Relaxed surfaces of Dy2Ni2Sn (Immm)

Miller indices refer to the conventional cell with roughly a = 4.3 Å, b = 5.6 Å, c = 8.3 Å. A slab's termination, or an adsorbate's site, needn't be the most stable one. Unless it was free, the lattice is the bulk crystal's, which may come from another functional.

A (112) slab (6 Dy, 6 Ni and 3 Sn atoms), relaxed in RPBE:
15
Lattice="5.5201 0 0 -1.2841 7.0425 0 0 0 21.7846" pbc="T T F"
Ni 3.35 3.267 8.033
Sn 3.385 5.909 8.028
Dy 1.908 0.746 8.075
Dy 0.635 4.126 8.574
Ni 4.651 1.445 8.809
Ni -0.455 6.158 10.242
Dy 3.534 3.581 10.682
Sn 0.8 1.771 10.892
Dy 2.302 7.004 11.102
Ni 0.772 4.427 11.543
Ni 2.47 2.098 12.976
Dy -0.319 6.459 13.211
Dy -0.307 2.796 13.71
Ni 3.77 0.276 13.752
Sn 2.452 4.676 13.756

A (112) slab with N added as an adsorbate (6 Dy, 1 N, 6 Ni and 3 Sn atoms), relaxed in RPBE with the first 8 atoms held:
16
Lattice="5.5201 0 0 -1.2841 7.0425 0 0 0 21.7846" pbc="T T F"
Dy 1.908 0.746 6.825
Ni 3.35 3.267 6.783
Sn 3.385 5.909 6.778
Dy 0.635 4.126 7.324
Ni 4.651 1.445 7.559
Ni -0.455 6.158 8.992
Dy 3.534 3.581 9.432
Sn 0.8 1.771 9.642
Dy 2.28 6.991 9.911
Ni 0.816 4.413 10.184
Ni 2.431 2.165 11.644
Dy -0.326 6.57 12.209
Sn 2.455 4.743 12.357
Ni 3.687 0.334 12.606
Dy -0.27 2.872 12.646
N 5.258 0.904 13.323

A (112) slab with N added as an adsorbate (6 Dy, 1 N, 6 Ni and 3 Sn atoms), relaxed in RPBE with the first 8 atoms held:
16
Lattice="5.5201 0 0 -1.2841 7.0425 0 0 0 21.7846" pbc="T T F"
Dy 1.908 0.746 6.825
Ni 3.35 3.267 6.783
Sn 3.385 5.909 6.778
Dy 0.635 4.126 7.324
Ni 4.651 1.445 7.559
Ni -0.455 6.158 8.992
Dy 3.534 3.581 9.432
Sn 0.8 1.771 9.642
Dy 2.249 7.021 9.927
Ni 0.851 4.359 10.232
Ni 2.457 2.347 11.749
Dy -0.546 6.188 11.989
Dy -0.273 2.37 12.645
Sn 2.249 4.74 12.56
Ni 3.246 0.262 12.657
N 1.524 1.048 12.794
